Relaxed crystal structures

Zr4CuO2 (Cmcm), relaxed in r2SCAN+rVV10:
{"group": "Cmcm", "cell": {"a": 3.385, "b": 10.974, "c": 11.331}, "sites": [["Zr", "4a", 0, 0, 0], ["Zr", "4c", 0, 0.4328, 0.25], ["Zr", "8f", 0, 0.2628, 0.6076], ["Cu", "4c", 0, 0.1177, 0.25], ["O", "8f", 0, 0.375, 0.0635]]}

Zr2O (P-31m), relaxed in r2SCAN+rVV10:
{"group": "P-31m", "cell": {"a": 5.614, "c": 5.199}, "sites": [["Zr", "6k", 0.3331, 0, 0.2468], ["O", "1a", 0, 0, 0], ["O", "2d", "1/3", "2/3", 0.5]]}

CeZr6O14 (Pmm2), relaxed in r2SCAN+rVV10:
{"group": "Pmm2", "cell": {"a": 3.631, "b": 25.379, "c": 5.237}, "sites": [["Ce", "2g", 0, 0.1446, -0.0064], ["Zr", "1a", 0, 0, -0.0011], ["Zr", "1d", 0.5, 0.5, 0.5049], ["Zr", "2g", 0, 0.2894, 0.0005], ["Zr", "2g", 0, 0.4298, 0.002], ["Zr", "2h", 0.5, 0.071, 0.4954], ["Zr", "2h", 0.5, 0.2179, 0.4959], ["Zr", "2h", 0.5, 0.3592, 0.5041], ["O", "1b", 0, 0.5, 0.2013], ["O", "1b", 0, 0.5, 0.6999], ["O", "1c", 0.5, 0, 0.3004], ["O", "1c", 0.5, 0, 0.8023], ["O", "2g", 0, 0.0689, 0.7001], ["O", "2g", 0, 0.0692, 0.2127], ["O", "2g", 0, 0.22, 0.2128], ["O", "2g", 0, 0.2201, 0.6999], ["O", "2g", 0, 0.3593, 0.6994], ["O", "2g", 0, 0.3595, 0.2005], ["O", "2h", 0.5, 0.1445, 0.7564], ["O", "2h", 0.5, 0.1446, 0.2869], ["O", "2h", 0.5, 0.2888, 0.805], ["O", "2h", 0.5, 0.2893, 0.3033], ["O", "2h", 0.5, 0.4297, 0.3062], ["O", "2h", 0.5, 0.4297, 0.8073]]}

MgZr6O12 (R-3), relaxed in r2SCAN+rVV10:
{"group": "R-3", "cell": {"a": 9.422, "c": 8.644}, "sites": [["Mg", "3a", 0, 0, 0], ["Zr", "18f", 0.0528, 0.2654, 0.6514], ["O", "18f", 0.0371, 0.2124, 0.3908], ["O", "18f", 0.0373, 0.2102, 0.8887]]}

Zr5O2 (C2/c), relaxed in r2SCAN+rVV10:
{"group": "C2/c", "cell": {"a": 14.225, "b": 5.647, "c": 6.114, "beta": 104.76}, "sites": [["Zr", "4e", 0, 0.092, 0.25], ["Zr", "8f", 0.1027, 0.4199, 0.9543], ["Zr", "8f", 0.1999, 0.0814, 0.6497], ["O", "8f", 0.151, 0.2462, 0.2995]]}

Hf3Zr9O4 (R32), relaxed in r2SCAN+rVV10:
{"group": "R32", "cell": {"a": 5.615, "c": 30.963}, "sites": [["Hf", "9d", 0.3384, 0, 0], ["Zr", "9e", 0.3418, 0, 0.5], ["Zr", "18f", -0.0003, 0.6597, 0.9172], ["O", "6c", 0, 0, 0.2088], ["O", "6c", 0, 0, 0.3734]]}

Zr3O (R32), relaxed in r2SCAN+rVV10:
{"group": "R32", "cell": {"a": 5.638, "c": 31.082}, "sites": [["Zr", "9d", 0.3397, 0, 0], ["Zr", "9e", 0.3421, 0, 0.5], ["Zr", "18f", 0.0011, 0.6596, 0.0836], ["O", "6c", 0, 0, 0.2085], ["O", "6c", 0, 0, 0.3748]]}
